Relaxed point defects in ErBiO3 (Ibca)

Each is one defect in a periodic cell, named by the atoms that it adds and removes. Nearby atoms may have rearranged, and its site needn't be the most stable one. Unless it was free, the lattice is the bulk crystal's, which may come from another functional.

O in place of one Bi atom (Bi15Er16O49, charge -1), loosely relaxed in r2SCAN:
80
Lattice="0 10.7274 0 10.7322 0 0 0 0 -10.9105" pbc="T T T"
Bi 5.36 2.678 -10.484
Bi 10.722 8.035 -10.49
O 0.321 2.266 -10.012
O 9.091 9.513 -9.653
O 3.715 1.257 -9.645
O 7.008 4.109 -9.645
O 1.64 6.54 -9.638
O 6.466 7.046 -9.493
O 4.234 9.035 -9.497
O 9.799 1.885 -9.365
O 0.898 3.461 -9.355
O 6.609 1.261 -9.082
O 4.113 4.098 -9.086
O 9.482 6.633 -9.054
O 1.23 9.438 -9.058
Er 2.723 2.592 -8.164
Er 7.99 2.773 -8.152
Er 0.319 5.41 -8.157
Er 5.718 5.382 -8.201
Er 2.683 7.991 -8.212
Er 8.029 8.089 -8.213
Er 4.995 10.7 -8.203
Er 10.397 10.683 -8.163
O 1.281 1.11 -7.163
O 9.436 4.253 -7.17
O 6.607 9.568 -7.161
O 4.103 6.503 -7.146
O 4.175 1.559 -6.873
O 6.548 3.794 -6.882
O 1.184 6.948 -6.874
O 9.523 9.145 -6.88
O 9.019 1.298 -6.777
O 1.702 4.065 -6.78
O 3.68 9.391 -6.751
O 7.03 6.693 -6.746
Bi 10.727 2.681 -5.85
Bi 5.355 8.045 -5.804
Bi 2.664 5.698 -5.459
Bi 8.051 10.392 -5.466
Bi 2.686 0.307 -5.446
Bi 8.025 5.049 -5.44
Bi 5.361 2.677 -5.081
Bi 10.724 8.045 -5.051
O 6.999 1.288 -4.201
O 3.726 4.076 -4.213
O 9.038 6.66 -4.156
O 1.669 9.426 -4.162
O 1.152 1.642 -4.121
O 9.565 3.721 -4.112
O 4.167 6.979 -4.006
O 6.537 9.112 -4.007
O 4.133 1.212 -3.735
O 6.588 4.159 -3.728
O 1.193 6.607 -3.707
O 9.507 9.491 -3.722
Er 2.621 2.705 -2.752
Er 5.715 0.022 -2.736
Er 0.396 0.059 -2.71
Er 8.097 2.664 -2.744
Er 4.996 5.343 -2.738
Er 10.317 5.306 -2.698
Er 2.629 8.023 -2.714
Er 8.076 8.069 -2.714
O 9.344 1.005 -1.918
O 1.379 4.361 -1.927
O 6.627 6.534 -1.748
O 4.078 9.557 -1.745
O 1.906 1.155 -1.477
O 6.551 1.593 -1.41
O 4.173 3.77 -1.414
O 8.823 4.202 -1.449
O 9.557 6.993 -1.395
O 1.148 9.104 -1.392
O 3.61 6.593 -1.213
O 7.095 9.496 -1.22
Bi 5.347 8.047 -0.312
Bi 8.116 0.428 -0.186
Bi 2.598 4.92 -0.187
Bi 8.054 5.685 -0.107
Bi 2.646 10.415 -0.103

O in place of one Bi atom (Bi15Er16O49, charge -3), loosely relaxed in r2SCAN:
80
Lattice="0 10.7274 0 10.7322 0 0 0 0 -10.9105" pbc="T T T"
Bi 7.977 0.373 -10.665
Bi 5.37 2.743 -10.454
Bi 0.02 8.113 -10.505
O 1.678 6.721 -9.708
O 3.707 1.315 -9.641
O 7.076 4.147 -9.627
O 9.009 9.461 -9.578
O 4.267 9.138 -9.473
O 9.408 1.543 -9.421
O 1.266 3.841 -9.432
O 6.543 7.063 -9.448
O 4.214 4.123 -9.051
O 9.548 6.649 -9.06
O 1.236 9.536 -9.057
O 6.518 1.378 -8.904
Er 10.358 0.055 -8.167
Er 2.649 2.712 -8.218
Er 8.111 2.762 -8.17
Er 0.418 5.385 -8.202
Er 5.79 5.401 -8.175
Er 2.712 8.074 -8.209
Er 8.073 8.064 -8.152
Er 4.968 0.043 -8.145
O 1.263 1.211 -7.185
O 9.521 4.259 -7.189
O 4.18 6.599 -7.21
O 6.634 9.595 -7.185
O 1.262 6.986 -6.898
O 4.14 1.624 -6.823
O 6.593 3.83 -6.826
O 9.543 9.175 -6.832
O 9.095 1.365 -6.655
O 1.73 4.096 -6.68
O 7.061 6.707 -6.682
O 3.702 9.44 -6.727
Bi 0.027 2.727 -5.775
Bi 5.383 8.087 -5.819
Bi 2.692 0.379 -5.453
Bi 2.706 5.746 -5.453
Bi 8.07 5.063 -5.426
Bi 8.079 10.433 -5.424
Bi 5.341 2.717 -5.098
Bi 10.725 8.036 -5.082
O 6.966 1.357 -4.218
O 1.682 9.398 -4.201
O 1.232 1.663 -4.106
O 9.568 3.761 -4.05
O 3.699 4.124 -4.144
O 9.047 6.685 -4.1
O 4.256 7.007 -4.046
O 6.599 9.161 -4
O 6.598 4.248 -3.752
O 9.543 9.502 -3.789
O 4.136 1.219 -3.732
O 1.265 6.552 -3.746
Er 5.763 0.046 -2.695
Er 2.642 2.738 -2.685
Er 7.984 2.783 -2.716
Er 10.349 5.324 -2.654
Er 4.985 5.383 -2.689
Er 2.715 8.009 -2.731
Er 8.115 8.141 -2.658
Er 0.521 10.711 -2.717
O 9.529 1.26 -2.291
O 1.365 4.348 -1.817
O 6.66 6.548 -1.716
O 4.115 9.57 -1.745
O 1.949 1.134 -1.469
O 6.609 1.628 -1.42
O 4.217 3.744 -1.384
O 8.824 4.261 -1.426
O 9.624 7.036 -1.378
O 1.277 9.015 -1.395
O 9.56 0.127 -1.313
O 3.674 6.633 -1.322
O 6.959 9.404 -1.21
Bi 5.367 8.042 -0.331
Bi 2.69 10.413 -0.072
Bi 2.547 4.94 -0.045
Bi 8.1 5.739 -0.047

O in place of one Bi atom (Bi15Er16O49, charge -5), loosely relaxed in r2SCAN:
80
Lattice="0 10.7274 0 10.7322 0 0 0 0 -10.9105" pbc="T T T"
Bi 8.052 0.343 -10.908
Bi 5.338 2.72 -10.557
Bi 0.392 8.167 -10.55
O 3.831 1.44 -9.592
O 7.115 4.135 -9.574
O 9.051 9.493 -9.637
O 9.591 1.64 -9.482
O 1.172 3.707 -9.51
O 6.545 6.98 -9.501
O 4.585 9.17 -9.387
O 1.652 6.45 -9.343
O 4.118 4.281 -9.176
O 6.694 1.224 -9.14
O 9.414 6.524 -9.041
O 1.163 9.437 -8.899
Er 2.848 8.15 -8.513
Er 5.021 0.116 -8.215
Er 2.688 2.692 -8.244
Er 8.069 2.705 -8.194
Er 5.783 5.403 -8.202
Er 8.045 8.074 -8.243
Er 10.332 10.711 -8.174
Er 0.33 5.379 -8.101
O 1.262 1.19 -7.202
O 4.121 6.603 -7.241
O 6.653 9.633 -7.202
O 9.44 4.161 -7.146
O 4.153 1.697 -6.814
O 6.553 3.772 -6.849
O 9.509 9.114 -6.841
O 3.648 9.5 -6.828
O 9.077 1.311 -6.724
O 1.67 4.056 -6.73
O 7.007 6.709 -6.715
O 1.089 6.929 -6.701
Bi 5.318 8.097 -5.872
Bi 0.032 2.686 -5.827
Bi 2.685 0.338 -5.461
Bi 8.048 5.048 -5.455
Bi 2.685 5.781 -5.458
Bi 8.05 10.373 -5.452
Bi 5.335 2.684 -5.081
Bi 0.044 8.086 -5.042
O 7.029 1.313 -4.18
O 3.697 4.056 -4.181
O 9.078 6.702 -4.182
O 4.262 6.939 -4.2
O 1.224 1.686 -4.1
O 9.551 3.77 -4.06
O 6.588 9.114 -4.068
O 1.711 9.49 -4.118
O 6.666 4.17 -3.771
O 4.118 1.207 -3.687
O 1.248 6.587 -3.684
O 9.436 9.641 -3.705
Er 5.035 5.378 -2.814
Er 0.345 0.112 -2.703
Er 2.685 2.688 -2.667
Er 8.034 2.706 -2.714
Er 10.316 5.404 -2.706
Er 8.051 8.074 -2.667
Er 5.772 10.718 -2.732
Er 2.53 8.141 -2.421
O 4.204 9.439 -2.021
O 6.683 6.516 -1.864
O 9.409 1.224 -1.772
O 1.253 4.286 -1.726
O 3.708 6.441 -1.575
O 0.791 9.157 -1.549
O 6.513 1.649 -1.425
O 4.196 3.713 -1.398
O 9.554 6.983 -1.407
O 1.534 1.441 -1.321
O 8.984 4.137 -1.338
O 7.041 9.491 -1.266
Bi 0.034 2.721 -0.351
Bi 4.982 8.17 -0.373
Bi 2.685 5.164 -0.003
Bi 8.049 5.83 0.001
O 2.686 8.057 -0.004

O in place of one Bi atom (Bi15Er16O49, charge +2, atomic moments summing to 0.9 μB), loosely relaxed in r2SCAN:
80
Lattice="0 10.7274 0 10.7322 0 0 0 0 -10.9105" pbc="T T T"
Bi 7.976 0.362 -10.727
Bi 10.7 8.123 -10.561
Bi 5.308 2.756 -10.508
O 1.541 6.757 -9.75
O 3.572 1.178 -9.692
O 7.024 4.134 -9.717
O 4.001 9.175 -9.652
O 9.302 1.531 -9.598
O 8.832 9.537 -9.593
O 6.559 6.958 -9.508
O 1.289 3.867 -9.432
O 1.317 9.795 -9.348
O 6.587 1.058 -9.247
O 9.415 6.565 -9.209
O 4.199 4.024 -9.04
Er 10.313 0.094 -8.203
Er 2.601 2.674 -8.184
Er 8.086 2.775 -8.178
Er 0.341 5.345 -8.208
Er 2.634 8.012 -8.175
Er 4.93 10.702 -8.164
Er 5.732 5.363 -8.149
Er 8.011 8.079 -8.124
O 4.13 6.635 -7.272
O 9.495 4.157 -7.234
O 6.568 9.547 -7.199
O 1.206 1.181 -7.146
O 4.21 1.593 -6.9
O 6.608 3.798 -6.864
O 1.198 6.953 -6.914
O 9.571 9.153 -6.917
O 9.012 1.31 -6.77
O 3.636 9.43 -6.808
O 6.986 6.704 -6.672
O 1.637 4.034 -6.641
Bi 0.01 2.685 -5.752
Bi 5.334 8.077 -5.812
Bi 2.722 0.374 -5.428
Bi 8.082 5.095 -5.41
Bi 2.678 5.681 -5.421
Bi 8.058 10.451 -5.433
Bi 5.37 2.706 -5.093
Bi 0.023 8.071 -5.099
O 7.041 1.364 -4.122
O 3.711 4.099 -4.12
O 9.091 6.753 -4.098
O 1.756 9.435 -4.126
O 1.278 1.647 -4.028
O 9.617 3.825 -4.005
O 4.239 6.97 -4.049
O 6.578 9.183 -3.885
O 6.651 4.255 -3.767
O 9.576 9.581 -3.812
O 4.19 1.223 -3.693
O 1.304 6.588 -3.73
Er 5.801 0.098 -2.665
Er 8.097 2.833 -2.718
Er 5.038 5.383 -2.696
Er 2.761 7.979 -2.742
Er 8.169 8.203 -2.669
Er 0.557 10.719 -2.71
Er 2.689 2.731 -2.646
Er 10.42 5.367 -2.644
O 9.622 1.313 -2.17
O 1.432 4.368 -1.785
O 6.723 6.614 -1.664
O 4.119 9.703 -1.547
O 4.317 3.721 -1.374
O 8.852 4.35 -1.372
O 9.489 0.106 -1.34
O 1.998 1.076 -1.315
O 3.807 6.689 -1.293
O 9.616 7.051 -1.306
O 6.889 1.58 -1.225
O 1.431 9.066 -1.219
O 7.053 9.564 -1.059
Bi 5.382 8.037 -0.329
Bi 2.528 4.986 -0.003
Bi 8.061 5.754 -0.007
Bi 2.712 10.384 -0.007

O in place of one Bi atom (Bi15Er16O49, charge -2, atomic moments summing to 0.9 μB), loosely relaxed in r2SCAN:
80
Lattice="0 10.7274 0 10.7322 0 0 0 0 -10.9105" pbc="T T T"
Bi 5.326 2.698 -10.507
Bi 10.708 8.071 -10.46
O 0.17 1.35 -9.973
O 3.682 1.268 -9.656
O 6.995 4.096 -9.659
O 1.641 6.664 -9.688
O 9.629 1.749 -9.596
O 8.992 9.52 -9.64
O 6.433 7.021 -9.465
O 4.204 9.048 -9.495
O 1.27 3.866 -9.431
O 6.606 1.218 -9.151
O 4.16 4.061 -9.05
O 9.499 6.653 -9.06
O 1.166 9.362 -8.946
Er 4.976 0.004 -8.215
Er 2.608 2.643 -8.231
Er 7.972 2.751 -8.177
Er 0.358 5.36 -8.185
Er 5.725 5.36 -8.187
Er 2.679 8.001 -8.19
Er 8.004 8.072 -8.204
Er 10.343 10.691 -8.196
O 9.461 4.163 -7.268
O 1.235 1.12 -7.156
O 6.595 9.58 -7.159
O 4.102 6.484 -7.136
O 4.16 1.574 -6.873
O 6.593 3.774 -6.883
O 1.229 6.91 -6.856
O 9.473 9.113 -6.851
O 8.971 1.258 -6.838
O 1.64 4.003 -6.655
O 7.02 6.681 -6.714
O 3.689 9.411 -6.746
Bi 10.716 2.652 -5.828
Bi 5.339 8.042 -5.786
Bi 2.692 0.338 -5.472
Bi 8.039 10.389 -5.506
Bi 8.06 5.057 -5.449
Bi 2.654 5.693 -5.44
Bi 5.338 2.7 -5.096
Bi 0.009 8.058 -5.056
O 6.984 1.327 -4.221
O 3.744 4.102 -4.166
O 9.059 6.665 -4.164
O 1.69 9.448 -4.151
O 1.172 1.681 -4.106
O 9.592 3.752 -4.086
O 4.16 7 -4.026
O 6.521 9.109 -4.01
O 4.144 1.234 -3.755
O 6.625 4.229 -3.771
O 1.215 6.622 -3.676
O 9.533 9.486 -3.736
Er 5.729 0.046 -2.754
Er 8.099 2.688 -2.76
Er 0.412 0.064 -2.709
Er 2.639 2.755 -2.709
Er 10.345 5.319 -2.665
Er 4.993 5.379 -2.696
Er 2.66 8.05 -2.688
Er 8.087 8.067 -2.724
O 9.348 1.03 -1.935
O 1.37 4.366 -1.826
O 6.667 6.546 -1.744
O 4.08 9.652 -1.678
O 1.954 1.14 -1.516
O 6.582 1.605 -1.417
O 4.214 3.745 -1.418
O 8.814 4.21 -1.45
O 9.549 6.983 -1.384
O 1.156 9.108 -1.4
O 7.151 9.545 -1.294
O 3.772 6.737 -1.231
Bi 5.339 8.077 -0.289
Bi 8.107 0.427 -0.209
Bi 8.051 5.692 -0.112
Bi 2.613 10.439 -0.093
Bi 2.529 4.941 -0.005

Er in place of one O atom (Bi16Er17O47, charge +1), loosely relaxed in r2SCAN:
80
Lattice="0 10.7274 0 10.7322 0 0 0 0 -10.9105" pbc="T T T"
Bi 2.698 5.129 -10.907
Bi 5.353 2.649 -10.781
Bi 10.687 8.052 -10.632
O 6.827 4.018 -9.912
O 1.536 6.641 -9.746
O 4.071 8.818 -9.746
O 9.044 9.399 -9.69
O 9.58 1.642 -9.596
O 6.546 7.01 -9.57
O 1.005 3.811 -9.539
O 9.453 6.512 -9.254
O 1.216 9.58 -9.31
O 3.743 1.184 -8.905
O 6.535 1.348 -8.793
O 4.105 3.91 -8.489
Er 5.057 10.212 -8.462
Er 8.215 2.791 -8.276
Er 2.574 7.992 -8.267
Er 2.213 2.641 -8.242
Er 0.276 5.414 -8.168
Er 5.698 5.523 -8.168
Er 8.088 7.963 -8.19
Er 10.308 10.707 -8.217
Er 5.148 2.341 -7.564
O 1.001 1.231 -7.268
O 4.052 6.608 -7.295
O 6.675 9.397 -7.327
O 6.609 3.781 -7.057
O 9.394 4.33 -7.141
O 3.6 9.457 -7.109
O 8.93 1.309 -6.853
O 1.165 6.954 -6.907
O 9.508 9.152 -6.874
O 7.099 6.59 -6.771
O 1.519 4.018 -6.668
Bi 0.034 2.558 -5.698
Bi 5.258 8.247 -5.671
Bi 7.96 10.441 -5.616
Bi 8.054 5.046 -5.476
Bi 2.695 5.682 -5.538
Bi 3.564 0.229 -5.421
Bi 0.006 8.12 -5.133
Bi 5.457 2.713 -4.584
O 9.098 6.62 -4.248
O 3.683 4.15 -4.084
O 4.171 7.012 -4.087
O 6.621 8.991 -4.057
O 1.507 9.377 -4.107
O 7.144 1.297 -4.035
O 9.545 3.788 -4.007
O 1.034 1.825 -3.849
O 1.307 6.507 -3.799
O 9.456 9.615 -3.809
O 6.615 4.092 -3.354
O 4.32 1.496 -3.246
Er 0.401 0.011 -2.807
Er 10.417 5.393 -2.78
Er 2.674 8.095 -2.838
Er 8.135 8.057 -2.822
Er 5.82 10.633 -2.778
Er 8.182 2.672 -2.66
Er 2.619 2.775 -2.69
Er 4.964 5.442 -2.724
O 6.671 6.562 -1.851
O 4.15 9.526 -1.807
O 9.432 1.012 -1.594
O 1.392 4.413 -1.586
O 9.576 6.958 -1.482
O 7.152 9.478 -1.365
O 6.594 1.664 -1.331
O 4.256 3.865 -1.326
O 3.635 6.667 -1.294
O 1.309 9.204 -1.342
O 1.727 1.331 -1.237
O 9.165 4.07 -1.234
Bi 5.387 8.018 -0.493
Bi -0.001 2.671 -0.343
Bi 8.023 5.708 -0.108
Bi 2.66 10.381 -0.062
Bi 8.048 0.279 -0.011

Er in place of one O atom (Bi16Er17O47, charge +3), loosely relaxed in r2SCAN:
80
Lattice="0 10.7274 0 10.7322 0 0 0 0 -10.9105" pbc="T T T"
Bi 2.688 5.119 -10.905
Bi 5.348 2.62 -10.825
Bi 10.702 8.054 -10.59
O 6.782 3.984 -9.906
O 1.609 6.663 -9.703
O 4.088 8.878 -9.673
O 9.062 9.451 -9.668
O 1.001 3.844 -9.564
O 6.572 7.049 -9.553
O 9.668 1.63 -9.54
O 1.26 9.587 -9.262
O 9.469 6.564 -9.217
O 3.708 1.17 -8.848
O 6.564 1.269 -8.74
O 4.042 3.977 -8.6
Er 5.059 10.238 -8.382
Er 2.189 2.675 -8.269
Er 8.237 2.748 -8.256
Er 0.294 5.439 -8.165
Er 5.716 5.528 -8.227
Er 2.603 8.033 -8.205
Er 8.102 8.009 -8.184
Er 10.355 10.691 -8.177
Er 5.137 2.441 -7.705
O 4.121 6.656 -7.289
O 9.452 4.249 -7.182
O 6.667 9.411 -7.231
O 1.21 1.09 -7.097
O 6.595 3.81 -7.045
O 1.191 6.984 -6.871
O 9.565 9.112 -6.877
O 3.726 9.479 -6.857
O 9.042 1.322 -6.808
O 1.525 4.037 -6.707
O 7.023 6.629 -6.734
Bi 5.374 8.031 -5.812
Bi 10.681 2.669 -5.719
Bi 2.807 0.46 -5.552
Bi 2.687 5.669 -5.488
Bi 8.043 10.412 -5.496
Bi 8.032 5.037 -5.436
Bi 0.024 8.074 -5.119
Bi 5.293 2.61 -4.666
O 9.076 6.638 -4.203
O 1.622 9.413 -4.159
O 7.108 1.251 -4.083
O 3.635 4.11 -4.078
O 4.181 6.972 -4.09
O 6.561 9.104 -4.072
O 1.221 1.674 -4.031
O 9.621 3.758 -4.006
O 1.309 6.498 -3.788
O 9.481 9.598 -3.767
O 6.725 4.265 -3.58
O 4.114 1.211 -3.483
Er 5.012 5.414 -2.756
Er 2.696 8.049 -2.801
Er 8.096 8.073 -2.799
Er 0.414 10.725 -2.776
Er 2.618 2.737 -2.678
Er 8.112 2.714 -2.73
Er 10.402 5.415 -2.748
Er 5.808 10.661 -2.707
O 6.664 6.573 -1.802
O 4.139 9.508 -1.792
O 9.434 1.059 -1.656
O 1.372 4.374 -1.614
O 6.562 1.7 -1.404
O 4.299 3.785 -1.391
O 9.549 6.994 -1.439
O 1.67 1.33 -1.251
O 9.107 4.091 -1.286
O 3.66 6.633 -1.301
O 1.306 9.192 -1.345
O 7.143 9.488 -1.308
Bi 5.38 8.017 -0.465
Bi 10.702 2.697 -0.374
Bi 8.034 5.729 -0.106
Bi 2.658 10.371 -0.052
Bi 8.102 0.308 -0.014

Er in place of one O atom (Bi16Er17O47, charge +5), loosely relaxed in r2SCAN:
80
Lattice="0 10.7274 0 10.7322 0 0 0 0 -10.9105" pbc="T T T"
Bi 2.665 5.11 -10.885
Bi 10.708 8.041 -10.569
O 6.54 3.815 -9.818
O 1.621 6.648 -9.682
O 9.082 9.444 -9.686
O 1.026 3.811 -9.551
O 6.534 7.106 -9.58
O 4.107 8.955 -9.644
O 9.74 1.617 -9.545
O 9.498 6.594 -9.241
O 1.257 9.535 -9.247
O 6.561 1.122 -8.932
O 3.902 3.957 -8.715
Er 8.335 2.71 -8.3
Er 5.703 5.597 -8.285
Er 0.299 5.438 -8.186
Er 2.61 8.015 -8.205
Er 8.106 8.021 -8.227
Er 5.098 10.25 -8.248
Er 10.357 10.648 -8.186
Er 2.192 2.66 -8.15
Er 5.347 2.621 -8
O 3.844 1.205 -7.685
O 4.099 6.582 -7.278
O 9.428 4.269 -7.193
O 6.685 9.425 -7.123
O 1.176 0.962 -6.985
O 6.674 3.875 -7.003
O 8.978 1.287 -6.871
O 7.091 6.597 -6.856
O 1.176 6.952 -6.875
O 9.532 9.085 -6.872
O 3.731 9.326 -6.688
O 1.503 3.97 -6.644
Bi 10.658 2.626 -5.659
Bi 5.391 7.97 -5.75
Bi 8.057 5.065 -5.573
Bi 2.718 0.285 -5.534
Bi 2.67 5.697 -5.489
Bi 8.058 10.4 -5.51
Bi 0.005 8.087 -5.144
Bi 5.346 2.664 -4.775
O 9.132 6.709 -4.262
O 7.028 1.293 -4.152
O 1.752 9.547 -4.236
O 1.222 1.676 -4.055
O 3.706 4.118 -4.149
O 4.148 7 -4.083
O 6.53 9.109 -4.075
O 9.624 3.773 -4.022
O 1.301 6.588 -3.758
O 6.524 4.043 -3.679
O 9.535 9.568 -3.726
O 4.236 1.401 -3.431
Er 0.404 0.049 -2.769
Er 8.133 2.679 -2.761
Er 10.393 5.432 -2.783
Er 2.704 8.066 -2.794
Er 8.094 8.098 -2.807
Er 2.629 2.779 -2.734
Er 4.989 5.437 -2.75
Er 5.793 10.693 -2.731
O 6.694 6.517 -1.839
O 9.453 1.116 -1.732
O 4.088 9.619 -1.733
O 1.347 4.378 -1.647
O 6.601 1.709 -1.423
O 4.286 3.823 -1.418
O 9.462 6.939 -1.401
O 1.323 9.247 -1.37
O 1.692 1.373 -1.275
O 9.053 4.107 -1.341
O 3.664 6.667 -1.302
O 7.118 9.5 -1.313
Bi 10.73 2.729 -0.396
Bi 5.366 8.05 -0.424
Bi 8.033 5.704 -0.19
Bi 5.244 2.529 -0.075
Bi 2.646 10.391 -0.122
Bi 8.117 0.303 -0.026

Er in place of one O atom (Bi16Er17O47, charge -1), loosely relaxed in r2SCAN:
80
Lattice="0 10.7274 0 10.7322 0 0 0 0 -10.9105" pbc="T T T"
Bi 2.733 5.04 -10.907
Bi 7.981 5.664 -10.878
Bi 8.084 0.317 -10.823
Bi 10.711 8.079 -10.568
O 1.664 6.652 -9.761
O 4.09 9.025 -9.607
O 9.043 9.416 -9.566
O 9.64 1.579 -9.506
O 7.045 4.109 -9.508
O 6.611 7.016 -9.474
O 1.162 3.813 -9.432
O 6.694 0.987 -9.153
O 9.479 6.507 -9.247
O 1.204 9.546 -9.163
O 3.749 1.329 -9.027
Er 5.465 2.716 -8.653
O 4.02 4.251 -8.647
Er 5.012 10.384 -8.272
Er 8.407 2.854 -8.212
Er 0.37 5.451 -8.168
Er 2.599 8.063 -8.21
Er 2.416 2.785 -8.065
Er 5.767 5.605 -8.074
Er 8.145 8 -8.105
Er 10.372 10.691 -8.122
O 6.571 9.264 -7.379
O 9.561 4.268 -7.196
O 4.151 6.743 -7.236
O 1.191 1.198 -7.108
O 6.578 3.647 -7.03
O 1.11 7.067 -6.95
O 9.054 1.376 -6.752
O 9.586 9.116 -6.838
O 3.642 9.474 -6.805
O 1.531 4.127 -6.578
O 7.027 6.628 -6.567
Bi 5.349 8.083 -5.778
Bi 10.693 2.699 -5.691
Bi 7.654 10.722 -5.604
Bi 5.327 2.274 -5.532
Bi 2.699 0.331 -5.445
Bi 2.628 5.759 -5.402
Bi 8.001 4.978 -5.239
Bi 10.597 8.127 -5.076
O 1.66 9.444 -4.238
O 1.181 1.593 -4.091
O 3.447 4.252 -4.112
O 8.97 6.609 -4.122
O 4.171 7.026 -4.061
O 6.519 9.141 -4.015
O 9.643 3.811 -3.936
O 4.099 1.07 -3.719
O 7.536 1.056 -3.75
O 1.234 6.54 -3.703
O 6.8 4.355 -3.502
O 9.575 9.398 -3.529
Er 2.714 2.67 -2.861
Er 4.979 5.353 -2.832
Er 2.662 8.023 -2.769
Er 0.343 0.016 -2.74
Er 5.809 0.011 -2.711
Er 8.017 8.081 -2.72
Er 8.117 2.737 -2.635
Er 10.387 5.426 -2.629
O 6.548 6.597 -1.768
O 4.098 9.43 -1.771
O 9.594 1.253 -1.669
O 4.183 3.761 -1.599
O 1.335 4.291 -1.609
O 1.694 1.315 -1.366
O 6.676 1.645 -1.381
O 9.511 7.005 -1.369
O 1.254 9.178 -1.395
O 3.591 6.576 -1.344
O 6.961 9.433 -1.192
O 9.193 4.08 -1.14
Bi 4.836 2.1 -0.421
Bi 0.066 2.654 -0.363
Bi 5.356 7.98 -0.423
Bi 2.733 10.401 -0.155

Er in place of one O atom (Bi16Er17O47, charge -3), loosely relaxed in r2SCAN:
80
Lattice="0 10.7274 0 10.7322 0 0 0 0 -10.9105" pbc="T T T"
Bi 8.106 0.336 -10.88
Bi 3.241 5.26 -10.574
Bi 0.049 8.052 -10.544
O 9.12 9.404 -9.655
O 1.752 6.621 -9.61
O 4.104 9.033 -9.565
O 9.637 1.582 -9.539
O 6.972 4.131 -9.502
O 6.71 7.123 -9.499
O 0.942 3.742 -9.27
O 6.671 1.033 -9.169
O 9.548 6.551 -9.2
O 1.194 9.498 -9.119
O 3.744 1.338 -8.949
Er 5.446 2.72 -8.555
O 3.963 4.22 -8.423
Er 8.427 2.886 -8.286
Er 5.048 10.396 -8.279
Er 5.759 5.652 -8.183
Er 2.617 8.078 -8.16
Er 10.364 10.716 -8.171
Er 2.335 2.764 -8.054
Er 0.359 5.451 -8.115
Er 8.193 8.033 -8.129
O 6.629 9.315 -7.383
O 4.179 6.754 -7.215
O 1.149 1.172 -7.099
O 9.507 4.296 -7.134
O 6.6 3.658 -7.001
O 1.133 7.083 -6.877
O 9.607 9.16 -6.863
O 8.982 1.387 -6.814
O 3.732 9.471 -6.752
O 7.068 6.643 -6.696
O 1.481 4.085 -6.494
Bi 5.396 8.08 -5.794
Bi 10.635 2.668 -5.678
Bi 7.651 0.015 -5.587
Bi 5.346 2.251 -5.473
Bi 2.708 0.338 -5.435
Bi 2.649 5.751 -5.429
Bi 7.948 4.978 -5.293
Bi 10.564 8.139 -5.07
O 1.622 9.455 -4.271
O 3.542 4.239 -4.186
O 8.926 6.628 -4.151
O 1.182 1.567 -4.127
O 4.169 7.051 -4.117
O 9.528 3.806 -4.009
O 6.495 9.119 -3.978
O 1.209 6.55 -3.772
O 4.123 1.02 -3.75
O 7.529 1.029 -3.696
O 6.766 4.347 -3.507
O 9.567 9.378 -3.463
Er 2.676 2.734 -2.898
Er 4.957 5.355 -2.85
Er 2.648 8.036 -2.811
Er 0.335 0.024 -2.742
Er 10.359 5.4 -2.716
Er 7.994 8.088 -2.662
Er 8.068 2.754 -2.632
Er 5.805 10.682 -2.632
O 1.139 4.011 -2.055
O 4.029 9.469 -1.807
O 9.62 1.302 -1.672
O 4.225 3.736 -1.67
O 6.582 6.5 -1.668
O 3.475 6.541 -1.504
O 1.746 1.277 -1.411
O 9.51 6.968 -1.362
O 1.229 9.182 -1.417
O 6.638 1.687 -1.337
O 9.17 4.092 -1.17
O 7.041 9.464 -1.208
Bi 0.177 2.757 -0.46
Bi 4.801 2.162 -0.373
Bi 5.206 7.707 -0.222
Bi 2.784 10.405 -0.238
Bi 8.033 5.687 -0.02

Er in place of one O atom (Bi16Er17O47, charge +2, atomic moments summing to 0.7 μB), loosely relaxed in r2SCAN:
80
Lattice="0 10.7274 0 10.7322 0 0 0 0 -10.9105" pbc="T T T"
Bi 7.994 5.648 -10.853
Bi 8.067 0.323 -10.813
Bi 10.723 8.082 -10.561
O 1.66 6.65 -9.724
O 4.131 8.983 -9.633
O 9.039 9.453 -9.586
O 9.679 1.596 -9.501
O 1.071 3.805 -9.522
O 6.555 7.104 -9.46
O 7.052 4.145 -9.386
O 9.471 6.564 -9.202
O 6.743 1.023 -9.085
O 1.219 9.527 -9.142
O 3.847 1.301 -8.804
O 3.992 4.208 -8.599
Er 5.477 2.719 -8.532
Er 5.101 10.318 -8.322
Er 2.332 2.752 -8.175
Er 8.408 2.793 -8.18
Er 0.35 5.449 -8.182
Er 2.614 8.074 -8.214
Er 5.761 5.634 -8.083
Er 8.114 8.052 -8.134
Er 10.394 10.688 -8.139
O 9.534 4.271 -7.159
O 4.117 6.712 -7.16
O 1.232 1.151 -7.074
O 6.696 9.467 -7.128
O 6.561 3.658 -6.857
O 1.158 7.028 -6.896
O 9.577 9.114 -6.814
O 3.726 9.484 -6.811
O 9.091 1.325 -6.708
O 1.559 4.091 -6.666
O 7.029 6.687 -6.629
Bi 10.717 2.692 -5.696
Bi 5.357 8.088 -5.725
Bi 2.716 0.328 -5.453
Bi 2.676 5.703 -5.493
Bi 8.057 5.043 -5.378
Bi 8.047 10.423 -5.426
Bi 10.701 8.04 -5.105
Bi 5.353 2.624 -5.033
O 3.659 4.076 -4.253
O 1.703 9.457 -4.279
O 7.017 1.306 -4.172
O 1.212 1.574 -4.102
O 9.02 6.655 -4.124
O 4.165 6.979 -4.065
O 9.592 3.8 -3.981
O 6.573 9.144 -3.991
O 6.629 4.185 -3.741
O 1.241 6.52 -3.736
O 9.486 9.525 -3.693
O 4.098 1.18 -3.639
Er 0.357 0.012 -2.761
Er 2.645 2.695 -2.797
Er 4.989 5.378 -2.799
Er 2.646 7.986 -2.774
Er 8.091 2.696 -2.736
Er 10.356 5.425 -2.668
Er 8.047 8.057 -2.677
Er 5.726 10.699 -2.694
O 9.504 1.224 -1.824
O 6.609 6.525 -1.8
O 4.07 9.436 -1.796
O 4.173 3.751 -1.577
O 1.309 4.288 -1.638
O 6.641 1.615 -1.471
O 1.246 9.178 -1.424
O 1.626 1.318 -1.34
O 3.59 6.561 -1.346
O 9.52 6.991 -1.348
O 9.045 4.086 -1.237
O 6.973 9.436 -1.173
Bi 4.88 2.109 -0.365
Bi 10.706 2.675 -0.41
Bi 5.361 7.975 -0.417
Bi 2.741 10.408 -0.192
Bi 2.693 5.056 0.001
